Relaxed structures: Fm-3m Cu(111) on I4/mmm Ba2PbO4(001)

10 cells of Cu(111) on 3 of Ba2PbO4(001), with [1-21] along [010]; the film is strained by +2.5% and −1.4% in the plane and −0.1% along its normal. The learned potential PET-MAD placed the film on the substrate, for up to three pairs of terminations. DFT then relaxed up to 6 Å on each side of the interface, with the rest of the substrate held and the rest of the film rigid, and the same atoms of each slab alone.

The interface (Ba18Cu60O36Pb9), relaxed in r2SCAN+rVV10:
123
Lattice="4.3103 0 0 0 12.931 0 0 0 44.8" pbc="T T F"
O 4.304 0.004 7.273
O 4.304 4.314 7.273
O 4.304 8.624 7.273
Ba 2.155 2.153 7.49
Ba 2.155 6.463 7.49
Ba 2.155 10.774 7.49
Pb 4.308 0.002 9.4
O 4.3 2.157 9.389
O 2.152 4.306 9.392
Pb 4.308 4.312 9.4
O 4.3 6.467 9.389
O 2.152 8.616 9.392
Pb 4.308 8.623 9.4
O 4.3 10.777 9.389
O 2.152 12.927 9.392
Ba 2.148 2.151 11.323
Ba 2.148 6.462 11.323
Ba 2.148 10.772 11.323
O 4.309 0.007 11.556
O 4.309 4.317 11.556
O 4.309 8.628 11.556
O 2.155 2.155 13.856
O 2.155 6.465 13.856
O 2.155 10.776 13.856
Ba 0 0 14.099
Ba 0 4.31 14.099
Ba 0 8.621 14.099
O 2.155 0 16.017
O 0 2.155 16.017
Pb 2.155 2.155 16.017
O 2.155 4.31 16.017
O 0 6.465 16.017
Pb 2.155 6.465 16.017
O 2.155 8.621 16.017
O 0 10.776 16.017
Pb 2.155 10.776 16.017
Ba 0 0 17.934
Ba 0 4.31 17.934
Ba 0 8.621 17.934
O 2.155 2.155 18.177
O 2.155 6.465 18.177
O 2.155 10.776 18.177
O 0.011 0.002 20.44
O 4.302 4.335 20.476
O 4.302 8.597 20.476
Ba 2.149 2.217 20.717
Ba 2.145 6.465 20.727
Ba 2.149 10.712 20.717
Pb 4.309 0 22.581
O 4.293 2.189 22.702
O 2.143 4.349 22.691
Pb 4.296 4.323 22.683
O 2.142 8.581 22.691
Pb 4.296 8.607 22.683
O 4.293 10.741 22.7
O 4.295 6.465 22.804
O 2.156 0 22.917
Ba 2.094 2.257 24.595
Ba 2.14 6.465 24.605
Ba 2.094 10.674 24.595
O 0.017 4.186 24.947
O 0.016 8.746 24.947
O 0.859 -0.001 26.008
Cu 0.045 3.963 26.93
Cu 0.045 8.966 26.93
Cu 0.071 1.336 27.299
Cu 0.071 11.593 27.299
Cu 2.251 -0.001 27.395
Cu 2.193 5.179 27.535
Cu 0.052 6.465 27.475
Cu 2.193 7.751 27.535
Cu 2.229 2.673 27.568
Cu 2.229 10.256 27.568
Cu 3.768 -0.001 29.375
Cu 3.822 2.59 29.354
Cu 3.77 5.132 29.428
Cu 3.77 7.798 29.428
Cu 3.821 10.34 29.354
Cu 1.62 1.277 29.461
Cu 1.583 3.89 29.512
Cu 1.586 6.465 29.517
Cu 1.583 9.039 29.512
Cu 1.62 11.652 29.46
Cu 0.969 -0.001 31.485
Cu 3.14 1.294 31.463
Cu 0.974 2.572 31.492
Cu 3.141 3.859 31.467
Cu 0.973 5.169 31.517
Cu 3.142 6.465 31.473
Cu 0.973 7.761 31.517
Cu 3.141 9.07 31.467
Cu 0.974 10.358 31.492
Cu 3.14 11.635 31.463
Cu 2.46 -0.001 33.533
Cu 0.304 1.292 33.533
Cu 2.46 2.585 33.533
Cu 0.304 3.878 33.533
Cu 2.46 5.172 33.533
Cu 0.304 6.465 33.533
Cu 2.46 7.758 33.533
Cu 0.304 9.051 33.533
Cu 2.46 10.344 33.533
Cu 0.304 11.637 33.533
Cu 1.767 1.288 35.559
Cu 3.922 2.581 35.559
Cu 1.767 3.874 35.559
Cu 3.922 5.167 35.559
Cu 1.767 6.46 35.559
Cu 3.922 7.753 35.559
Cu 1.767 9.046 35.559
Cu 3.922 10.34 35.559
Cu 1.767 11.633 35.559
Cu 3.922 12.926 35.559
Cu 3.235 1.288 37.575
Cu 1.08 2.581 37.575
Cu 3.235 3.874 37.575
Cu 1.08 5.168 37.575
Cu 3.235 6.461 37.575
Cu 1.08 7.754 37.575
Cu 3.235 9.047 37.575
Cu 1.08 10.34 37.575
Cu 3.235 11.633 37.575
Cu 1.08 12.926 37.575

The strained slab of Fm-3m Cu(111) alone (Cu60), relaxed in r2SCAN+rVV10:
60
Lattice="4.3103 0 0 0 12.931 0 0 0 24" pbc="T T F"
Cu 2.269 0 6.906
Cu 0.114 1.293 6.906
Cu 2.269 2.586 6.906
Cu 0.114 3.879 6.906
Cu 2.269 5.172 6.906
Cu 0.114 6.465 6.906
Cu 2.269 7.758 6.906
Cu 0.114 9.051 6.906
Cu 2.269 10.345 6.906
Cu 0.114 11.637 6.906
Cu 3.763 0 8.932
Cu 1.607 1.293 8.932
Cu 3.763 2.586 8.932
Cu 1.607 3.879 8.932
Cu 3.763 5.172 8.932
Cu 1.607 6.465 8.932
Cu 3.763 7.758 8.932
Cu 1.607 9.051 8.932
Cu 3.763 10.344 8.932
Cu 1.607 11.637 8.932
Cu 0.96 0 10.969
Cu 3.116 1.293 10.969
Cu 0.961 2.586 10.969
Cu 3.116 3.879 10.969
Cu 0.961 5.172 10.969
Cu 3.116 6.465 10.969
Cu 0.961 7.758 10.969
Cu 3.116 9.051 10.969
Cu 0.961 10.344 10.969
Cu 3.116 11.637 10.969
Cu 2.438 0 13.015
Cu 0.283 1.293 13.015
Cu 2.438 2.586 13.015
Cu 0.283 3.879 13.015
Cu 2.438 5.172 13.015
Cu 0.283 6.465 13.015
Cu 2.438 7.758 13.015
Cu 0.283 9.051 13.015
Cu 2.438 10.344 13.015
Cu 0.283 11.637 13.015
Cu 1.746 1.288 15.04
Cu 3.901 2.581 15.04
Cu 1.746 3.874 15.04
Cu 3.901 5.168 15.04
Cu 1.746 6.461 15.04
Cu 3.901 7.754 15.04
Cu 1.746 9.047 15.04
Cu 3.901 10.34 15.04
Cu 1.746 11.633 15.04
Cu 3.901 12.926 15.04
Cu 3.213 1.289 17.057
Cu 1.058 2.582 17.057
Cu 3.213 3.875 17.057
Cu 1.058 5.168 17.057
Cu 3.213 6.461 17.057
Cu 1.058 7.754 17.057
Cu 3.213 9.047 17.057
Cu 1.058 10.34 17.057
Cu 3.213 11.633 17.057
Cu 1.058 12.926 17.057
